Relaxed crystal structures

K2Mo2O5(C2O4)2·2H2O (P21/c), relaxed in r2SCAN+U+rVV10:
{"group": "P2_1/c", "cell": {"a": 7.389, "b": 14.156, "c": 6.457, "beta": 93.47}, "sites": [["K", "4e", 0.1889, 0.1366, 0.3528], ["Mo", "4e", 0.103, 0.6084, 0.6271], ["H", "4e", 0.2605, 0.6799, 0.2634], ["H", "4e", 0.2801, 0.5663, 0.254], ["C", "4e", 0.4696, 0.6779, 0.765], ["C", "4e", 0.4927, 0.5694, 0.7541], ["O", "2a", 0, 0, 0], ["O", "4e", 0.0399, 0.198, 0.952], ["O", "4e", 0.0624, 0.5881, 0.8794], ["O", "4e", 0.2132, 0.6198, 0.3127], ["O", "4e", 0.3099, 0.7062, 0.6943], ["O", "4e", 0.3548, 0.5263, 0.6721], ["O", "4e", 0.3642, 0.0341, 0.6753], ["O", "4e", 0.4106, 0.2298, 0.665]]}

MoO3·H2O (Cm), relaxed in r2SCAN+U+rVV10:
{"group": "Cm", "cell": {"a": 5.377, "b": 5.311, "c": 5.93, "beta": 117.58}, "sites": [["Mo", "2a", 0.034, 0, 0], ["O", "4b", 0.2715, 0.2556, 0.0559], ["O", "2a", 0.8437, 0, 0.6757], ["O", "2a", 0.221, 0, 0.4384], ["H", "4b", 0.171, 0.1475, 0.5052]]}

MoO3·2H2O (P1), relaxed in r2SCAN+U+rVV10:
{"group": "P1", "cell": {"a": 3.703, "b": 3.998, "c": 7.431, "alpha": 97.12, "beta": 102.34, "gamma": 90.16}, "sites": [["Mo", "1a", 0.035, 0.035, 0], ["O", "1a", 0.5448, 0.1182, 0.0466], ["O", "1a", 0.0317, 0.6079, 0.0156], ["O", "1a", 0.9206, 1.0451, 0.7621], ["O", "1a", 0.1501, 0.1879, 0.3002], ["O", "1a", 0.7431, 0.479, 0.5188], ["H", "1a", 0.384, 0.3071, 0.3667], ["H", "1a", 0.9665, 0.3057, 0.3621], ["H", "1a", 0.7904, 0.7095, 0.5817], ["H", "1a", 0.8078, 0.3346, 0.6186]]}

Mo(OH)3 (R3c), relaxed in r2SCAN+U+rVV10:
{"group": "R3c", "cell": {"a": 5.498, "c": 13.815}, "sites": [["Mo", "6a", 0, 0, 0], ["O", "18b", 0.3466, -0.0026, 0.2517], ["H", "18b", 0.1987, 0.8941, 0.2989]]}

AlMo(OH)6 (R3), relaxed in r2SCAN+U+rVV10:
{"group": "R3", "cell": {"a": 5.261, "c": 13.46}, "sites": [["Mo", "3a", 0, 0, 0], ["Al", "3a", 0, 0, 0.4991], ["O", "9b", 0.3525, 0.9742, 0.248], ["O", "9b", 0.9742, 0.6274, 0.7548], ["H", "9b", 0.1991, 0.8713, 0.2974], ["H", "9b", 0.0852, 0.7888, 0.8006]]}

MgMo(OH)6 (P1), relaxed in r2SCAN+U+rVV10:
{"group": "P1", "cell": {"a": 5.055, "b": 5.111, "c": 5.362, "alpha": 65.93, "beta": 66.29, "gamma": 63.47}, "sites": [["Mg", "1a", 0, 0, 0], ["Mo", "1a", 0.4955, 0.5031, 0.5111], ["O", "1a", 0.1194, 0.3874, 0.7691], ["O", "1a", 0.2243, 0.8942, 0.3054], ["O", "1a", 0.4115, 0.7341, 0.7908], ["O", "1a", 0.5924, 0.2683, 0.2246], ["O", "1a", 0.7538, 0.0926, 0.7292], ["O", "1a", 0.8837, 0.598, 0.2718], ["H", "1a", 0.0512, 0.4675, 0.9303], ["H", "1a", 0.0641, 0.9974, 0.4494], ["H", "1a", 0.4466, 0.1707, 0.2668], ["H", "1a", 0.4874, 0.5673, 0.9502], ["H", "1a", 0.6684, 0.9439, 0.7488], ["H", "1a", 0.9758, 0.571, 0.4132]]}

MgSn(OH)6 (R3), relaxed in r2SCAN+U+rVV10:
{"group": "R3", "cell": {"a": 5.362, "c": 13.919}, "sites": [["Sn", "3a", 0, 0, 0], ["Mg", "3a", 0, 0, 0.4955], ["O", "9b", 0.3653, 0.0054, 0.249], ["O", "9b", 0.0037, 0.6424, 0.7502], ["H", "9b", 0.209, 0.8924, 0.2937], ["H", "9b", 0.1062, 0.7922, 0.7981]]}

MoO(OH)2·H2O (Pc), relaxed in r2SCAN+U+rVV10:
{"group": "Pc", "cell": {"a": 5.429, "b": 5.524, "c": 5.47, "beta": 119.13}, "sites": [["Mo", "2a", 0, 0.7531, 0], ["O", "2a", 0.1203, 0.0877, 0.2292], ["O", "2a", -0.0224, 0.5887, 0.319], ["O", "2a", 0.443, 0.6754, 0.2583], ["O", "2a", 0.6169, 0.7911, 0.7765], ["H", "2a", 0.3217, 0.1209, 0.2765], ["H", "2a", 0.0024, 0.7128, 0.4595], ["H", "2a", 0.5199, 0.725, 0.4606], ["H", "2a", 0.505, 0.5065, 0.2581]]}

Mo(OH)3·H2O (Pc), relaxed in r2SCAN+U+rVV10:
{"group": "Pc", "cell": {"a": 6.734, "b": 5.444, "c": 5.544, "beta": 127.15}, "sites": [["Mo", "2a", 0, 0.7494, 0], ["O", "2a", 0.1248, 0.0818, 0.2635], ["O", "2a", 0.8994, 0.5855, 0.2587], ["O", "2a", 0.3783, 0.6102, 0.2971], ["O", "2a", 0.6427, 0.9129, 0.7128], ["H", "2a", 0.3047, 0.0661, 0.4097], ["H", "2a", 0.9315, 0.7113, 0.4029], ["H", "2a", 0.4901, 0.7211, 0.4853], ["H", "2a", 0.4019, 0.4463, 0.3772], ["H", "2a", 0.6079, 0.9541, 0.8546]]}

Mo(OH)3·H2O (P1), relaxed in r2SCAN+U+rVV10:
{"group": "P1", "cell": {"a": 5.217, "b": 5.647, "c": 5.687, "alpha": 75.33, "beta": 88.83, "gamma": 80.89}, "sites": [["Mo", "1a", 0, 0, 0], ["Mo", "1a", 0.5005, 0.0059, 0.4959], ["O", "1a", 0.1515, 0.137, 0.651], ["O", "1a", 0.1807, 0.6196, 0.0247], ["O", "1a", 0.3261, 0.0835, 0.1512], ["O", "1a", 0.3471, 0.6583, 0.5694], ["O", "1a", 0.6541, 0.3429, 0.4249], ["O", "1a", 0.6698, 0.9023, 0.8529], ["O", "1a", 0.8107, 0.3693, 0.9665], ["O", "1a", 0.854, 0.8306, 0.3558], ["H", "1a", 0.0045, 0.2108, 0.5386], ["H", "1a", 0.0492, 0.5093, 0.0153], ["H", "1a", 0.1686, 0.7012, 0.5], ["H", "1a", 0.282, 0.6076, 0.8793], ["H", "1a", 0.4559, 0.5228, 0.4952], ["H", "1a", 0.4612, 0.0486, 0.037], ["H", "1a", 0.6674, 0.3814, 0.2472], ["H", "1a", 0.6789, 0.7247, 0.9197], ["H", "1a", 0.7476, 0.4198, 0.7998], ["H", "1a", 0.8191, 0.6658, 0.3582]]}

RhMo(OH)6 (R3), relaxed in r2SCAN+U+rVV10:
{"group": "R3", "cell": {"a": 5.367, "c": 13.438}, "sites": [["Mo", "3a", 0, 0, 0], ["Rh", "3a", 0, 0, 0.5007], ["O", "9b", 0.3393, 0.9884, 0.2502], ["O", "9b", 0.9911, 0.6507, 0.7522], ["H", "9b", 0.197, 0.8792, 0.3015], ["H", "9b", 0.0991, 0.7947, 0.803]]}

CoMo(OH)6 (P1), relaxed in r2SCAN+U+rVV10:
{"group": "P1", "cell": {"a": 4.954, "b": 4.927, "c": 5.196, "alpha": 67.46, "beta": 66.66, "gamma": 64.35}, "sites": [["Co", "1a", 0, 0, 0], ["Mo", "1a", 0.4977, 0.5052, 0.4972], ["O", "1a", 0.0707, 0.7842, 0.7282], ["O", "1a", 0.2448, 0.607, 0.2034], ["O", "1a", 0.3732, 0.1017, 0.766], ["O", "1a", 0.6234, 0.9063, 0.2297], ["O", "1a", 0.7513, 0.3929, 0.7952], ["O", "1a", 0.925, 0.2165, 0.2733], ["H", "1a", 0.0019, 0.9552, 0.5626], ["H", "1a", 0.0676, 0.3319, 0.217], ["H", "1a", 0.424, 0.527, 0.0458], ["H", "1a", 0.4542, 0.9921, 0.6159], ["H", "1a", 0.5239, 0.975, 0.0754], ["H", "1a", 0.8547, 0.539, 0.7621]]}

CoMo(OH)6 (P21), relaxed in r2SCAN+U+rVV10:
{"group": "P2_1", "cell": {"a": 5.33, "b": 5.426, "c": 7.643, "beta": 89.52}, "sites": [["Mo", "2a", 0.2582, 0, 0.752], ["Co", "2a", 0.7597, 0.503, 0.7453], ["O", "2a", 0.4167, 0.3384, 0.8233], ["O", "2a", 0.4091, 0.3445, 0.1924], ["O", "2a", 0.0752, 0.6636, 0.3205], ["O", "2a", 0.1031, 0.664, 0.6778], ["O", "2a", 0.8834, 0.4505, 0.0071], ["O", "2a", 0.6223, 0.5622, 0.4934], ["H", "2a", 0.4138, 0.3528, 0.951], ["H", "2a", 0.2807, 0.4697, 0.2258], ["H", "2a", 0.0941, 0.6471, 0.449], ["H", "2a", 0.2192, 0.538, 0.7244], ["H", "2a", 0.9733, 0.2942, 0.0038], ["H", "2a", 0.5389, 0.7213, 0.5019]]}

CoMo(OH)6 (P21), relaxed in r2SCAN+U+rVV10:
{"group": "P2_1", "cell": {"a": 5.652, "b": 8.698, "c": 4.769, "beta": 91.58}, "sites": [["Mo", "2a", 0.7558, 0.333, 0.0007], ["Co", "2a", 0.7435, 0.6872, -0.0041], ["O", "2a", 0.121, 1.0126, 0.2481], ["O", "2a", 0.5899, 0.1608, 0.2331], ["O", "2a", 0.5534, 0.8437, 0.2117], ["O", "2a", 0.3582, 1.0063, 0.7546], ["O", "2a", 0.9402, 0.8397, 0.757], ["O", "2a", 0.9199, 0.1855, 0.7483], ["H", "2a", 0.9533, 0.0234, 0.2782], ["H", "2a", 0.568, 0.1952, 0.4242], ["H", "2a", 0.5905, 0.9505, 0.2647], ["H", "2a", 0.2806, 1.0096, 0.5672], ["H", "2a", 0.962, 0.7878, 0.5775], ["H", "2a", 0.8859, 0.0755, 0.7577]]}
